Relaxed point defects in HfGe2O6 (P42/mnm)

Each is one defect in a periodic cell, named by the atoms that it adds and removes. Nearby atoms may have rearranged, and its site needn't be the most stable one. Unless it was free, the lattice is the bulk crystal's, which may come from another functional.

One interstitial Ge atom (Ge21Hf10O60, charge +4), loosely relaxed in r2SCAN:
91
Lattice="4.5692 0 -8.9561 9.1384 4.5692 0 4.5692 -9.1384 0" pbc="T T T"
O 10.564 -3.059 -8.955
O 15.182 -3.065 -8.951
O 10.419 -7.695 -8.942
O 7.829 -6.084 -8.889
O 10.46 1.44 -8.931
Ge 13.022 -6.674 -7.463
Ge 15.888 -2.19 -7.471
Ge 11.469 2.138 -7.488
O 8.276 -8.231 -7.439
Ge 9.649 -7.024 -7.449
O 14.492 -5.578 -7.442
O 10.065 -5.333 -7.375
O 8.139 -3.666 -7.358
Ge 6.808 -2.322 -7.446
Ge 11.452 -2.279 -7.442
O 14.645 -0.864 -7.386
O 8.202 0.752 -7.373
O 12.748 0.836 -7.388
O 12.792 -3.657 -7.348
O 5.469 -0.956 -7.33
O 10.109 -0.943 -7.347
O 7.931 -6.064 -6.139
O 5.868 -3.206 -6.057
O 10.485 -3.171 -6.052
O 15.115 -3.203 -6.104
O 7.777 -1.425 -6.058
O 12.386 -1.401 -6.055
O 10.371 1.398 -6.107
O 12.26 3.162 -6.119
O 12.45 -5.893 -5.983
Ge 9.123 -4.451 -5.952
Ge 13.687 -0.014 -5.962
O 5.745 1.312 -6.001
Ge 13.736 -4.418 -5.897
Ge 4.509 -0.189 -5.897
Ge 9.142 -0.135 -5.937
O 8.195 -8.42 -4.486
O 5.447 -5.402 -4.504
O 9.997 -5.389 -4.533
O 8.256 -3.789 -4.466
O 12.87 -3.694 -4.451
Hf 6.815 -2.325 -4.467
O 8.249 0.772 -4.519
O 12.824 0.784 -4.487
Hf 6.835 2.246 -4.478
Hf 11.361 2.245 -4.469
O 10.012 3.803 -4.489
Hf 6.899 -6.845 -4.434
Hf 11.416 -2.263 -4.448
O 5.367 -0.883 -4.434
O 9.989 -0.823 -4.448
Ge 4.593 -4.611 -3.011
Ge 9.179 -4.617 -3.021
Ge 13.686 -4.552 -3.004
Ge 4.487 -0.007 -2.981
Ge 9.094 -0.014 -2.984
O 5.908 -7.743 -2.885
O 7.823 -5.983 -2.866
O 12.324 -5.966 -2.917
O 5.883 -3.222 -2.888
O 10.502 -3.217 -2.888
O 3.199 -1.42 -2.909
O 7.791 -1.39 -2.919
O 12.418 -1.41 -2.878
O 5.827 1.379 -2.918
O 10.412 1.355 -2.913
O 3.561 -3.683 -1.652
O 8.158 -3.652 -1.69
O 5.521 -0.937 -1.653
O 10.1 3.625 -1.688
O 10.066 -5.448 -1.55
O 10.122 -0.929 -1.575
O 8.117 0.885 -1.587
Ge 6.819 -6.878 -1.455
O 5.527 -5.461 -1.518
O 12.77 -3.736 -1.544
Ge 2.256 -2.327 -1.534
Ge 6.852 -2.283 -1.533
Ge 11.507 -2.316 -1.501
O 3.573 0.851 -1.504
Ge 6.754 2.268 -1.52
Hf 4.497 -4.396 -0.072
Hf 9.081 -4.326 -0.12
Hf 4.627 -0.211 -0.056
Hf 9.126 -0.018 -0.067
Hf 9.183 4.278 -0.096
O 7.789 -6.022 -0.026
O 3.115 -1.544 -0.004
O 7.752 -1.542 -0.02
O 10.479 1.527 -0.022
O 7.632 3.03 -0.001

One interstitial Ge atom (Ge21Hf10O60, charge +2), loosely relaxed in r2SCAN:
91
Lattice="4.5692 0 -8.9561 9.1384 4.5692 0 4.5692 -9.1384 0" pbc="T T T"
O 7.63 -1.47 -8.954
O 15.266 -3.148 -8.935
O 12.112 3.109 -8.916
Ge 6.803 -2.286 -7.455
Ge 11.445 -2.324 -7.46
Ge 16.006 -2.172 -7.493
Ge 11.372 2.135 -7.476
O 8.496 -8.016 -7.404
Ge 10.297 -7.129 -7.422
Ge 12.527 -6.609 -7.429
O 14.314 -5.725 -7.416
O 9.821 -5.401 -7.374
O 12.812 -3.683 -7.361
O 8.159 -3.584 -7.375
O 10.092 -1.02 -7.361
O 5.429 -0.931 -7.356
O 14.607 -0.932 -7.39
O 8.421 0.795 -7.358
O 12.77 0.892 -7.389
O 15.198 -3.284 -6.176
O 12.182 3.243 -6.16
O 5.893 -3.221 -6.07
O 10.508 -3.248 -6.063
O 7.74 -1.36 -6.052
O 12.355 -1.388 -6.072
O 7.723 -5.89 -6.047
Ge 9.05 -4.482 -5.954
Ge 13.687 -0.018 -5.976
O 10.516 1.294 -6.026
Ge 13.783 -4.462 -5.906
Ge 4.469 -0.153 -5.895
Ge 9.193 -0.12 -5.932
O 12.479 -5.8 -5.775
O 5.776 1.181 -5.778
O 8.174 -8.418 -4.454
Hf 6.83 -6.881 -4.478
O 5.38 -5.441 -4.503
O 9.954 -5.416 -4.533
O 8.29 -3.713 -4.459
O 12.983 -3.616 -4.454
Hf 6.81 -2.297 -4.475
Hf 11.42 -2.311 -4.481
O 8.297 0.798 -4.506
O 12.876 0.835 -4.493
Hf 11.422 2.277 -4.452
O 10.064 3.813 -4.454
O 5.242 -0.993 -4.429
O 9.971 -0.885 -4.445
Hf 6.851 2.259 -4.419
Ge 4.573 -4.598 -3.012
Ge 9.158 -4.615 -3.033
Ge 13.707 -4.552 -2.994
Ge 4.495 -0.027 -2.968
Ge 9.106 -0.013 -2.994
O 5.921 -7.769 -2.885
O 7.792 -5.959 -2.947
O 12.336 -5.944 -2.88
O 5.931 -3.26 -2.897
O 10.512 -3.238 -2.909
O 7.751 -1.355 -2.914
O 12.349 -1.361 -2.905
O 5.873 1.325 -2.885
O 10.445 1.345 -2.921
O 3.159 -1.388 -2.849
O 8.228 -3.629 -1.661
O 5.483 -5.474 -1.567
O 10.08 -5.482 -1.601
O 12.741 -3.688 -1.597
O 3.586 -3.634 -1.646
O 5.496 -0.997 -1.628
O 10.05 -0.954 -1.593
O 8.173 0.916 -1.582
O 10.021 3.595 -1.618
Ge 6.841 -6.863 -1.529
Ge 2.23 -2.314 -1.504
Ge 6.86 -2.313 -1.527
Ge 11.455 -2.281 -1.524
O 3.626 0.873 -1.54
Ge 6.784 2.25 -1.495
O 5.852 -7.75 -0.199
O 7.823 -5.98 -0.216
Hf 4.49 -4.442 -0.072
Hf 9.157 -4.403 -0.111
Hf 9.065 4.393 -0.089
O 3.108 -5.963 -0.035
O 6.049 -3.151 -0.011
O 7.718 -1.518 -0.02
Hf 4.615 -0.178 -0.045
Hf 9.118 -0.025 -0.034
O 5.989 1.357 -0.018
O 10.527 1.46 -0.009

One interstitial Ge atom (Ge21Hf10O60, charge +3, atomic moments summing to 0.8 μB), loosely relaxed in r2SCAN:
91
Lattice="4.5692 0 -8.9561 9.1384 4.5692 0 4.5692 -9.1384 0" pbc="T T T"
O 7.636 -1.484 -8.955
O 15.264 -3.132 -8.934
O 12.119 3.093 -8.92
Ge 6.807 -2.303 -7.453
Ge 11.441 -2.306 -7.455
Ge 15.987 -2.164 -7.488
Ge 11.393 2.128 -7.474
O 8.47 -8.043 -7.417
Ge 10.16 -7.147 -7.438
Ge 12.658 -6.598 -7.449
O 14.343 -5.699 -7.424
O 9.926 -5.398 -7.376
O 12.821 -3.662 -7.358
O 8.175 -3.609 -7.372
O 10.076 -0.996 -7.356
O 5.425 -0.947 -7.352
O 14.607 -0.925 -7.387
O 8.317 0.791 -7.362
O 12.77 0.886 -7.386
O 15.196 -3.271 -6.161
O 7.77 -5.91 -6.065
O 5.898 -3.227 -6.069
O 10.509 -3.236 -6.066
O 7.739 -1.372 -6.056
O 12.349 -1.382 -6.067
O 12.186 3.231 -6.148
Ge 9.074 -4.48 -5.95
Ge 13.686 -0.019 -5.972
O 10.474 1.308 -6.049
O 12.417 -5.802 -5.856
Ge 13.771 -4.436 -5.906
Ge 4.482 -0.181 -5.893
Ge 9.169 -0.122 -5.93
O 5.826 1.19 -5.847
O 8.205 -8.401 -4.476
Hf 6.855 -6.865 -4.476
O 5.392 -5.438 -4.504
O 9.96 -5.42 -4.529
O 8.3 -3.72 -4.457
O 12.955 -3.629 -4.455
Hf 6.816 -2.312 -4.47
Hf 11.408 -2.297 -4.472
O 8.293 0.806 -4.506
O 12.868 0.83 -4.494
Hf 11.397 2.259 -4.454
O 10.021 3.79 -4.476
O 5.274 -0.975 -4.43
O 9.958 -0.88 -4.443
Hf 6.855 2.262 -4.407
Ge 4.579 -4.603 -3.014
Ge 9.165 -4.612 -3.026
Ge 13.704 -4.548 -2.998
Ge 4.49 -0.025 -2.976
Ge 9.1 -0.017 -2.987
O 5.93 -7.777 -2.893
O 7.795 -5.956 -2.926
O 12.323 -5.931 -2.878
O 5.928 -3.263 -2.892
O 10.525 -3.245 -2.895
O 3.154 -1.382 -2.87
O 7.747 -1.354 -2.911
O 12.358 -1.363 -2.902
O 5.864 1.331 -2.892
O 10.442 1.337 -2.913
O 8.217 -3.625 -1.667
O 5.486 -5.491 -1.554
O 10.057 -5.489 -1.577
O 12.773 -3.678 -1.574
O 3.596 -3.636 -1.65
O 5.484 -0.99 -1.636
O 10.057 -0.956 -1.587
O 8.16 0.919 -1.577
O 10.033 3.593 -1.639
Ge 6.842 -6.866 -1.528
Ge 2.239 -2.32 -1.511
Ge 6.852 -2.303 -1.526
Ge 11.471 -2.28 -1.518
O 3.624 0.883 -1.535
Ge 6.766 2.246 -1.491
O 7.767 -5.957 -0.154
O 5.915 -7.781 -0.141
Hf 4.492 -4.429 -0.077
Hf 9.148 -4.358 -0.116
Hf 4.614 -0.19 -0.051
Hf 9.081 4.34 -0.099
O 3.133 -5.971 -0.017
O 6.039 -3.131 -0.005
O 7.713 -1.512 -0.018
Hf 9.12 -0.024 -0.039
O 5.961 1.368 -0.002
O 10.529 1.461 -0.011

O in place of one Hf atom (Ge20Hf9O61, charge +2), loosely relaxed in r2SCAN:
90
Lattice="4.5692 0 -8.9561 9.1384 4.5692 0 4.5692 -9.1384 0" pbc="T T T"
O 10.606 -3.121 -8.953
O 15.118 -3.091 -8.955
O 15.186 1.452 -8.953
O 7.646 -5.981 -8.948
Hf 13.678 -4.57 -8.945
O 12.262 3.386 -8.835
O 17.695 -4.649 -8.674
O 8.217 -8.47 -7.614
Ge 11.391 -6.912 -7.532
Ge 6.888 -2.288 -7.472
Ge 11.435 -2.272 -7.466
Ge 15.829 -2.137 -7.51
O 10.076 -5.506 -7.39
O 8.225 -3.661 -7.372
O 12.8 -3.625 -7.36
O 10.098 -0.897 -7.381
O 14.559 -0.845 -7.385
O 8.255 0.932 -7.368
O 12.772 0.991 -7.359
Ge 11.397 2.314 -7.36
O 14.63 -5.486 -7.349
O 5.585 -0.984 -7.329
O 7.802 -6.02 -6.148
O 12.346 -5.929 -6.113
O 10.51 -3.216 -6.071
O 15.108 -3.203 -6.12
O 7.823 -1.375 -6.054
O 12.346 -1.34 -6.053
O 5.902 1.339 -6.094
Ge 9.166 -4.593 -5.995
O 5.945 -3.23 -6.045
Ge 4.704 -0.122 -5.968
Ge 9.162 -0.013 -5.965
O 10.505 1.363 -6.021
O 12.374 3.223 -6.031
Ge 13.711 -4.565 -5.949
Ge 13.685 0.027 -5.946
Hf 11.466 -6.837 -4.553
O 8.341 -8.343 -4.544
Hf 6.896 -6.882 -4.491
O 5.421 -5.416 -4.488
O 9.983 -5.423 -4.496
O 8.306 -3.789 -4.503
O 12.899 -3.741 -4.451
Hf 6.899 -2.323 -4.469
Hf 11.442 -2.316 -4.48
O 9.991 -0.849 -4.475
O 8.314 0.829 -4.483
O 12.878 0.841 -4.458
O 9.977 3.738 -4.474
O 5.455 -0.874 -4.447
Hf 11.417 2.302 -4.421
Ge 4.59 -4.571 -2.989
Ge 9.135 -4.591 -2.995
Ge 4.593 -0.007 -3.002
Ge 9.149 -0.012 -3.001
O 5.921 1.358 -2.966
O 5.949 -7.799 -2.903
O 7.795 -5.955 -2.901
O 12.339 -5.916 -2.903
Ge 13.746 -4.582 -2.882
O 5.946 -3.212 -2.883
O 10.474 -3.207 -2.892
O 3.254 -1.354 -2.885
O 7.801 -1.361 -2.889
O 12.347 -1.365 -2.882
O 10.506 1.339 -2.883
O 5.505 -5.499 -1.601
O 10.08 -5.492 -1.587
O 8.218 -3.655 -1.592
O 3.65 -3.64 -1.595
O 12.754 -3.581 -1.603
O 5.536 -0.896 -1.58
O 10.043 -0.903 -1.567
O 3.694 0.935 -1.604
O 8.192 0.979 -1.616
Ge 6.803 2.274 -1.621
O 10.092 3.596 -1.621
Ge 6.827 -6.905 -1.475
Ge 6.869 -2.279 -1.483
Ge 11.391 -2.263 -1.48
Ge 2.286 -2.246 -1.467
O 6.02 -7.716 -0.027
O 7.71 -6.023 -0.021
Hf 4.583 -4.579 -0.02
O 3.192 -1.454 0
O 7.701 -1.431 0
Hf 4.588 0.025 -0.005
Hf 9.076 0.096 -0.025
O 6.152 1.576 -0.011

O in place of one Hf atom (Ge20Hf9O61, charge -2), loosely relaxed in r2SCAN:
90
Lattice="4.5692 0 -8.9561 9.1384 4.5692 0 4.5692 -9.1384 0" pbc="T T T"
Hf 9.098 -4.548 -8.942
O 15.114 -3.095 -8.938
Hf 13.709 0.046 -8.945
Ge 11.356 -6.904 -7.541
Ge 11.426 -2.277 -7.474
Ge 6.805 -2.202 -7.488
O 10.033 -5.472 -7.368
O 14.646 -5.474 -7.378
O 8.213 -3.6 -7.364
O 12.772 -3.642 -7.38
Ge 16.023 -2.314 -7.437
O 5.504 -0.972 -7.375
O 10.099 -0.908 -7.406
O 14.624 -0.936 -7.381
O 8.263 0.934 -7.38
O 12.795 0.953 -7.38
Ge 11.436 2.329 -7.449
O 8.195 -8.074 -7.198
O 12.35 -5.917 -6.104
O 10.511 -3.201 -6.054
O 7.829 -1.355 -6.056
O 12.359 -1.367 -6.058
Ge 4.604 -0.001 -6.143
O 5.98 1.353 -6.089
O 10.525 1.356 -6.073
O 12.347 3.205 -6.085
O 7.715 -5.826 -6.006
Ge 13.695 -4.568 -5.956
Ge 9.118 -4.543 -5.968
O 5.946 -3.256 -6.028
O 14.994 -3.186 -6.019
Ge 9.174 -0.004 -5.988
Ge 13.743 -0.025 -5.961
O 8.325 -8.311 -4.485
Hf 6.891 -6.893 -4.475
Hf 11.441 -6.839 -4.549
O 9.967 -5.404 -4.482
O 8.328 -3.697 -4.458
Hf 6.853 -2.257 -4.509
Hf 11.466 -2.317 -4.463
O 10.003 -0.852 -4.487
O 5.428 -0.818 -4.525
O 8.327 0.836 -4.5
O 12.877 0.787 -4.476
Hf 11.47 2.273 -4.481
O 10.003 3.702 -4.515
O 5.39 -5.447 -4.449
O 12.873 -3.796 -4.419
Ge 4.596 -4.582 -2.972
Ge 9.113 -4.578 -2.99
Ge 4.597 -0.003 -3.039
Ge 9.15 0.005 -3.011
O 5.891 -7.778 -2.886
O 12.365 -5.959 -2.941
O 7.751 -5.928 -2.885
Ge 13.834 -4.699 -2.928
O 5.939 -3.194 -2.908
O 10.491 -3.205 -2.878
O 3.291 -1.391 -2.939
O 7.79 -1.35 -2.908
O 10.533 1.302 -2.948
O 5.952 1.362 -2.94
O 12.368 -1.444 -2.833
O 10.146 3.562 -1.658
O 5.492 -5.465 -1.567
O 10.052 -5.491 -1.612
O 3.642 -3.652 -1.611
O 8.213 -3.633 -1.583
O 5.532 -0.896 -1.59
O 10.036 -0.912 -1.584
O 3.681 0.925 -1.626
O 8.227 0.93 -1.602
Ge 6.863 2.292 -1.577
Ge 6.799 -6.9 -1.457
O 12.673 -3.836 -1.543
Ge 2.278 -2.256 -1.501
Ge 6.858 -2.269 -1.502
Ge 11.336 -2.248 -1.45
O 12.897 -4.464 -0.299
O 7.662 3.223 -0.128
O 6.016 -7.697 -0.026
O 3.091 -6.008 0
O 7.716 -6.013 -0.01
Hf 9.127 -4.578 -0.001
O 6.02 -3.112 -0.01
O 3.185 -1.467 -0.02
O 7.707 -1.445 -0.007
Hf 4.546 0.034 -0.026
O 10.649 1.408 -0.012
O 6.101 1.496 -0.017

O in place of one Hf atom (Ge20Hf9O61, charge -4), loosely relaxed in r2SCAN:
90
Lattice="4.5692 0 -8.9561 9.1384 4.5692 0 4.5692 -9.1384 0" pbc="T T T"
O 10.568 -7.689 -8.954
O 12.284 -6.036 -8.951
O 7.588 -5.931 -8.889
Hf 9.145 -4.604 -8.928
Hf 13.69 -4.616 -8.925
O 10.619 -3.134 -8.908
O 15.11 -3.124 -8.89
O 7.737 -1.506 -8.933
O 12.278 -1.429 -8.909
Hf 13.581 0.218 -8.915
O 10.534 1.418 -8.947
O 15.234 1.359 -8.939
Ge 11.373 -6.933 -7.512
Ge 6.826 -2.244 -7.459
Ge 11.451 2.306 -7.494
O 8.143 -8.161 -7.356
O 14.641 -5.504 -7.36
O 8.277 -3.616 -7.353
Ge 11.439 -2.292 -7.387
Ge 16.027 -2.307 -7.399
O 14.595 -0.952 -7.397
O 10.092 -0.941 -7.375
O 8.229 0.88 -7.354
O 10.069 -5.477 -7.334
O 12.784 -3.675 -7.344
O 5.536 -1.002 -7.344
O 12.764 0.871 -7.242
Ge 4.554 -0.01 -6.222
O 12.354 -5.978 -6.067
O 6.021 -3.303 -6.073
O 5.924 1.348 -6.093
O 10.513 1.332 -6.055
O 12.324 3.209 -6.092
O 7.765 -5.874 -5.997
O 10.547 -3.201 -5.966
O 15.012 -3.208 -5.988
O 7.831 -1.396 -6.03
O 12.37 -1.406 -5.975
Ge 9.177 -0.054 -5.967
Ge 13.775 -0.077 -5.952
Ge 13.698 -4.608 -5.925
Ge 9.16 -4.519 -5.939
O 8.336 -8.319 -4.513
Hf 6.812 -2.288 -4.501
O 9.96 -0.921 -4.485
O 5.442 -0.822 -4.501
O 8.297 0.793 -4.507
O 13.109 1.006 -4.544
Hf 6.829 2.24 -4.502
Hf 11.493 2.23 -4.49
O 10.027 3.668 -4.487
Hf 6.9 -6.906 -4.449
O 5.433 -5.439 -4.438
O 9.984 -5.403 -4.441
O 12.885 -3.857 -4.432
O 8.28 -3.756 -4.443
Hf 11.572 -2.335 -4.269
O 12.198 -0.854 -3.15
Ge 9.103 -4.577 -2.958
Ge 4.605 -4.494 -2.993
Ge 4.593 -0.022 -3.036
Ge 9.146 -0.041 -3.038
O 10.531 1.277 -2.962
O 5.961 -7.842 -2.887
O 7.779 -5.954 -2.851
Ge 13.858 -4.805 -2.868
O 5.978 -3.2 -2.853
O 3.294 -1.397 -2.944
O 7.795 -1.411 -2.896
O 5.915 1.352 -2.889
O 7.818 3.055 -2.931
O 10.351 -3.168 -2.831
O 12.673 -2.699 -2.148
O 8.184 0.84 -1.672
O 5.479 -5.474 -1.596
O 10.09 -5.492 -1.559
O 12.844 -4.035 -1.567
O 5.524 -0.933 -1.565
O 3.656 0.881 -1.607
O 10.19 3.478 -1.601
O 8.19 -3.667 -1.522
O 3.712 -3.576 -1.534
Ge 2.315 -2.312 -1.484
O 9.975 -0.86 -1.519
Ge 6.89 2.286 -1.474
Ge 6.781 -6.939 -1.445
Ge 6.878 -2.266 -1.444
Ge 11.165 -2.172 -1.333
Hf 4.525 -0.01 -0.011
O 7.84 2.846 -0.007

O in place of one Hf atom (Ge20Hf9O61, charge -6), loosely relaxed in r2SCAN:
90
Lattice="4.5692 0 -8.9561 9.1384 4.5692 0 4.5692 -9.1384 0" pbc="T T T"
O 15.159 -3.074 -8.95
O 7.713 -5.969 -8.941
Hf 13.816 -4.595 -8.934
Hf 9.123 -4.518 -8.945
O 6.144 -3.161 -8.937
O 10.576 -3.044 -8.945
O 7.772 -1.453 -8.942
O 12.273 -1.368 -8.944
Hf 13.637 0.229 -8.924
O 10.407 1.521 -8.589
O 12.773 2.45 -8.535
Ge 11.383 -6.891 -7.532
Ge 11.459 -2.253 -7.456
Ge 16.044 -2.294 -7.47
Ge 6.847 -2.192 -7.455
O 8.146 -8.163 -7.35
O 10.073 -5.433 -7.388
O 12.775 -3.629 -7.421
O 10.097 -0.903 -7.361
O 14.669 -0.911 -7.408
O 14.7 -5.426 -7.306
O 8.236 -3.605 -7.349
O 5.632 -0.89 -7.346
O 8.18 0.86 -7.328
Ge 11.427 2.204 -7.3
O 12.708 0.705 -7.182
Ge 4.579 0.022 -6.217
O 10.483 -7.708 -6.113
O 12.373 -5.923 -6.132
O 5.959 -3.248 -6.069
O 10.511 -3.185 -6.056
O 14.992 -3.118 -6.059
O 7.785 -5.876 -6.013
Ge 9.146 -4.548 -5.968
O 7.859 -1.396 -6.006
O 12.4 -1.447 -6.014
Ge 9.154 -0.006 -5.957
O 12.384 3.164 -6.045
Ge 13.718 -4.55 -5.95
Ge 13.777 -0.088 -5.941
O 10.477 1.366 -5.901
O 8.18 -8.42 -4.573
O 5.331 -0.904 -4.581
Hf 6.875 -6.919 -4.487
Hf 11.467 -6.833 -4.507
O 9.99 -5.327 -4.492
O 8.255 -3.712 -4.497
O 12.922 -3.709 -4.503
Hf 6.787 -2.252 -4.496
O 10.028 -0.864 -4.501
O 8.334 0.798 -4.475
O 12.94 0.868 -4.479
O 10.067 3.812 -4.494
O 5.439 -5.412 -4.439
Hf 11.471 -2.351 -4.43
Hf 11.471 2.37 -4.416
O 5.775 1.267 -3.364
O 12.442 -5.834 -3.102
Ge 4.566 0 -3.093
Ge 4.569 -4.527 -2.98
Ge 9.044 -4.484 -3.005
Ge 9.264 -0.079 -2.997
O 5.955 -7.748 -2.867
O 7.733 -5.898 -2.917
O 5.927 -3.168 -2.88
O 10.394 -3.124 -2.926
O 3.31 -1.367 -2.861
O 7.817 -1.4 -2.935
O 12.342 -1.257 -2.948
O 10.619 1.309 -2.926
Ge 13.731 -4.554 -2.776
O 9.94 -5.314 -1.68
O 12.734 -3.507 -1.705
O 8.414 0.822 -1.708
O 5.493 -5.431 -1.576
O 3.672 -3.594 -1.577
O 5.571 -0.84 -1.596
O 3.71 0.96 -1.64
O 10.147 3.609 -1.624
Ge 6.83 -6.852 -1.454
O 8.157 -3.595 -1.529
Ge 11.459 -2.275 -1.47
Ge 2.265 -2.219 -1.466
Ge 6.89 -2.223 -1.477
O 10.126 -0.94 -1.519
Ge 6.844 2.383 -1.535
O 7.714 3.598 -0.359
O 6.055 -7.662 -0.032
O 7.762 -5.987 -0.007
Hf 4.577 0.088 -0.023

O in place of one Hf atom (Ge20Hf9O61, charge +1, atomic moments summing to 0.9 μB), loosely relaxed in r2SCAN:
90
Lattice="4.5692 0 -8.9561 9.1384 4.5692 0 4.5692 -9.1384 0" pbc="T T T"
O 10.601 -3.127 -8.954
O 7.746 -1.429 -8.949
O 15.227 1.434 -8.949
O 12.224 3.366 -8.826
O 17.587 -4.565 -8.689
O 8.162 -8.431 -7.525
Ge 11.406 -6.924 -7.535
Ge 6.97 -2.328 -7.475
Ge 11.434 -2.279 -7.471
Ge 15.87 -2.192 -7.511
O 10.088 -5.52 -7.37
O 8.249 -3.694 -7.388
O 12.79 -3.633 -7.376
O 10.107 -0.895 -7.387
O 14.591 -0.862 -7.375
O 8.264 0.92 -7.36
O 12.776 0.978 -7.368
Ge 11.416 2.325 -7.374
O 14.627 -5.486 -7.349
O 5.539 -1.111 -7.249
O 7.81 -6.027 -6.136
O 12.34 -5.941 -6.102
O 5.929 -3.185 -6.075
O 10.498 -3.207 -6.067
O 15.089 -3.202 -6.101
O 7.859 -1.392 -6.05
O 12.344 -1.343 -6.061
O 5.914 1.303 -6.102
Ge 9.171 -4.598 -5.99
Ge 13.702 -4.565 -5.971
Ge 4.642 -0.081 -5.961
Ge 9.172 -0.006 -5.967
Ge 13.674 0.019 -5.958
O 10.515 1.374 -6.027
O 12.377 3.21 -6.011
O 8.33 -8.333 -4.517
Hf 6.89 -6.866 -4.489
Hf 11.45 -6.849 -4.547
O 5.426 -5.397 -4.504
O 9.977 -5.425 -4.491
O 8.276 -3.801 -4.514
O 12.879 -3.723 -4.494
Hf 6.901 -2.289 -4.465
Hf 11.418 -2.289 -4.481
O 10.004 -0.799 -4.464
O 8.318 0.838 -4.477
O 12.877 0.853 -4.465
O 9.957 3.746 -4.474
O 5.439 -0.858 -4.449
Hf 11.408 2.309 -4.423
Ge 4.597 -4.572 -3.001
Ge 9.122 -4.583 -2.998
Ge 13.686 -4.519 -2.954
Ge 4.599 -0.005 -2.988
Ge 9.139 0.009 -2.985
O 5.966 -7.838 -2.905
O 7.787 -5.961 -2.899
O 12.364 -5.917 -2.905
O 5.949 -3.206 -2.897
O 10.445 -3.188 -2.923
O 3.24 -1.358 -2.866
O 7.8 -1.351 -2.892
O 12.339 -1.335 -2.912
O 5.939 1.367 -2.943
O 10.489 1.397 -2.845
O 12.775 -3.511 -1.681
O 5.508 -5.521 -1.623
O 10.081 -5.477 -1.6
O 3.69 -3.663 -1.576
O 8.209 -3.656 -1.59
O 5.536 -0.902 -1.571
O 10.048 -0.886 -1.578
O 3.7 0.925 -1.6
O 8.202 0.992 -1.584
Ge 6.819 2.306 -1.59
O 10.047 3.558 -1.631
Ge 6.832 -6.921 -1.469
Ge 2.377 -2.319 -1.452
Ge 6.864 -2.287 -1.483
Ge 11.389 -2.257 -1.503
O 6.045 -7.743 -0.016
O 3.081 -5.996 -0.002
O 7.712 -6.026 -0.021
Hf 4.629 -4.647 -0.02
Hf 9.121 -4.573 0
O 10.545 -3.085 -0.02
O 7.706 -1.437 -0.004
Hf 4.612 0.05 -0.002
Hf 9.109 0.073 -0.011
O 6.133 1.567 -0.007

O in place of one Hf atom (Ge20Hf9O61, charge -1, atomic moments summing to 0.9 μB), loosely relaxed in r2SCAN:
90
Lattice="4.5692 0 -8.9561 9.1384 4.5692 0 4.5692 -9.1384 0" pbc="T T T"
Hf 9.112 -4.546 -8.943
O 15.118 -3.091 -8.944
Hf 13.671 0.081 -8.946
Ge 11.361 -6.904 -7.546
Ge 11.426 -2.269 -7.469
Ge 15.962 -2.268 -7.455
Ge 6.809 -2.211 -7.482
O 10.045 -5.476 -7.378
O 14.641 -5.475 -7.38
O 8.208 -3.622 -7.36
O 12.78 -3.635 -7.379
O 5.504 -0.979 -7.372
O 10.098 -0.902 -7.407
O 14.605 -0.912 -7.389
O 8.259 0.93 -7.376
O 12.78 0.97 -7.365
Ge 11.405 2.315 -7.41
O 8.184 -8.106 -7.301
O 12.351 -5.918 -6.105
O 10.513 -3.202 -6.053
O 7.825 -1.364 -6.057
O 12.357 -1.359 -6.05
Ge 4.624 -0.041 -6.123
O 5.94 1.359 -6.101
O 10.515 1.355 -6.05
O 12.338 3.214 -6.079
O 7.747 -5.902 -6.044
Ge 9.131 -4.554 -5.978
Ge 13.699 -4.566 -5.964
O 5.942 -3.255 -6.027
O 15.022 -3.192 -6.047
Ge 9.168 -0.017 -5.986
Ge 13.735 -0.017 -5.955
Hf 11.437 -6.843 -4.56
O 8.329 -8.322 -4.53
Hf 6.88 -6.9 -4.467
O 5.397 -5.443 -4.453
O 9.97 -5.402 -4.487
O 8.325 -3.724 -4.468
Hf 6.861 -2.272 -4.5
Hf 11.463 -2.32 -4.462
O 9.995 -0.858 -4.481
O 5.432 -0.828 -4.513
O 8.316 0.831 -4.506
O 12.881 0.788 -4.465
Hf 11.47 2.27 -4.458
O 10.006 3.704 -4.523
O 12.889 -3.784 -4.419
O 12.356 -5.937 -2.95
Ge 13.837 -4.708 -2.95
Ge 4.602 -4.582 -2.964
Ge 9.117 -4.585 -2.991
Ge 4.599 -0.001 -3.04
Ge 9.137 0.013 -3.016
O 5.887 -7.79 -2.887
O 7.753 -5.938 -2.894
O 5.941 -3.198 -2.902
O 10.519 -3.213 -2.855
O 3.292 -1.383 -2.933
O 7.789 -1.346 -2.907
O 10.526 1.301 -2.944
O 5.945 1.369 -2.95
O 12.367 -1.451 -2.819
O 10.146 3.554 -1.671
O 5.494 -5.476 -1.567
O 10.045 -5.494 -1.614
O 3.641 -3.653 -1.605
O 8.217 -3.632 -1.592
O 5.533 -0.89 -1.587
O 10.013 -0.887 -1.575
O 3.682 0.925 -1.633
O 8.215 0.963 -1.609
Ge 6.847 2.309 -1.593
Ge 6.798 -6.904 -1.457
Ge 2.284 -2.261 -1.498
Ge 6.857 -2.263 -1.5
O 12.728 -3.866 -1.421
Ge 11.302 -2.2 -1.449
O 13.059 -4.57 -0.276
O 7.641 3.307 -0.121
O 6.029 -7.704 -0.025
O 3.07 -5.99 -0.001
O 7.717 -6.012 -0.014
Hf 9.113 -4.573 -0.006
O 6.026 -3.11 -0.007
O 3.183 -1.465 -0.016
O 7.704 -1.439 -0.005
Hf 4.545 0.038 -0.03
O 10.638 1.422 -0.009
O 6.12 1.537 -0.014
